Relaxed structures: Ti6AuAs2

Films of Ti6AuAs2 with (10-10) faces were cut to different thicknesses. Each has the bulk's composition, and bare surfaces. Indices refer to the conventional cell of the ordered crystal (P-62m). The in-plane lattice was held at the bulk's, and all atoms relaxed.

Ti6AuAs2 (P-62m), relaxed in PBEsol:
{"group": "P-62m", "cell": {"a": 6.991, "c": 3.431}, "sites": [["As", "2d", "1/3", "2/3", 0.5], ["Au", "1a", 0, 0, 0], ["Ti", "3f", 0, 0.4132, 0], ["Ti", "3g", 0, 0.7305, 0.5]]}

The (10-10) surface of Ti6AuAs2 (P-62m), 6.1 Å film, relaxed in r2SCAN:
9
Lattice="7.027 0 0 0 3.4831 0 0 0 18.0041" pbc="T T F"
Ti 5.112 0 6.828
As 0.042 1.742 7.051
Ti 2.684 1.742 7.107
Ti 0.491 0 9.002
Au 3.191 0 9.002
Ti 5.237 1.742 9.002
Ti 2.684 1.742 10.897
As 0.042 1.742 10.953
Ti 5.112 0 11.176

The (10-10) surface of Ti6AuAs2 (P-62m), 6.1 Å film, relaxed in PBEsol:
9
Lattice="6.9911 0 0 0 3.4309 0 0 0 18.0041" pbc="T T F"
Ti 5.071 0 6.834
As 0.035 1.715 7.041
Ti 2.615 1.715 7.159
Ti 0.528 0 9.002
Au 3.243 0 9.002
Ti 5.255 1.715 9.002
Ti 2.615 1.715 10.845
As 0.035 1.715 10.963
Ti 5.071 0 11.17

The (10-10) surface of Ti6AuAs2 (P-62m), 12.1 Å film, relaxed in r2SCAN:
18
Lattice="7.027 0 0 0 3.4831 0 0 0 24.0588" pbc="T T F"
Ti 5.237 0 6.794
As 0.133 1.742 7.1
Ti 2.725 1.742 7.098
Au 3.349 0 8.883
Ti 5.307 1.742 9.004
Ti 0.537 0 9.125
Ti 2.496 1.742 10.596
As 6.944 1.742 11.056
Ti 4.894 0 11.487
Ti 1.38 0 12.572
As 3.431 1.742 13.003
Ti 6.009 1.742 13.463
Ti 4.051 0 14.933
Ti 1.794 1.742 15.055
Au 6.862 0 15.175
As 3.646 1.742 16.959
Ti 6.239 1.742 16.961
Ti 1.723 0 17.264

The (10-10) surface of Ti6AuAs2 (P-62m), 12.1 Å film, relaxed in PBEsol:
18
Lattice="6.9911 0 0 0 3.4309 0 0 0 24.0588" pbc="T T F"
Ti 5.184 0 6.816
As 0.127 1.715 7.119
Ti 2.687 1.715 7.13
Au 3.343 0 8.909
Ti 5.299 1.715 9.01
Ti 0.552 0 9.133
Ti 2.483 1.715 10.615
As 6.916 1.715 11.057
Ti 4.87 0 11.483
Ti 1.374 0 12.575
As 3.42 1.715 13.001
Ti 5.979 1.715 13.444
Ti 4.047 0 14.926
Ti 1.804 1.715 15.049
Au 6.838 0 15.15
As 3.623 1.715 16.94
Ti 6.182 1.715 16.929
Ti 1.688 0 17.243

The (10-10) surface of Ti6AuAs2 (P-62m), 18.2 Å film, relaxed in r2SCAN:
27
Lattice="7.027 0 0 0 3.4831 0 0 0 30.1135" pbc="T T F"
Ti 5.268 0 6.78
As 0.162 1.742 7.087
Ti 2.754 1.742 7.084
Au 3.375 0 8.866
Ti 5.335 1.742 8.99
Ti 0.567 0 9.112
Ti 2.533 1.742 10.592
As 6.974 1.742 11.039
Ti 4.901 0 11.474
Ti 1.42 0 12.538
As 3.455 1.742 13.025
Ti 6.018 1.742 13.436
Ti 4.057 0 15.057
Au 6.972 0 15.057
Ti 1.828 1.742 15.057
Ti 6.018 1.742 16.678
As 3.455 1.742 17.088
Ti 1.42 0 17.575
Ti 4.901 0 18.64
As 6.974 1.742 19.074
Ti 2.533 1.742 19.521
Ti 0.567 0 21.002
Ti 5.335 1.742 21.124
Au 3.375 0 21.247
As 0.162 1.742 23.027
Ti 2.754 1.742 23.03
Ti 5.268 0 23.334

The (10-10) surface of Ti6AuAs2 (P-62m), 18.2 Å film, relaxed in PBEsol:
27
Lattice="6.9911 0 0 0 3.4309 0 0 0 30.1135" pbc="T T F"
Ti 5.215 0 6.815
As 0.157 1.715 7.122
Ti 2.718 1.715 7.128
Au 3.369 0 8.908
Ti 5.326 1.715 9.01
Ti 0.581 0 9.134
Ti 2.518 1.715 10.624
As 6.942 1.715 11.055
Ti 4.877 0 11.487
Ti 1.409 0 12.556
As 3.439 1.715 13.036
Ti 5.985 1.715 13.433
Ti 4.042 0 15.057
Au 6.935 0 15.057
Ti 1.828 1.715 15.057
Ti 5.985 1.715 16.681
As 3.439 1.715 17.078
Ti 1.409 0 17.557
Ti 4.877 0 18.626
As 6.942 1.715 19.059
Ti 2.518 1.715 19.489
Ti 0.581 0 20.979
Ti 5.326 1.715 21.104
Au 3.369 0 21.206
As 0.157 1.715 22.992
Ti 2.718 1.715 22.985
Ti 5.215 0 23.298
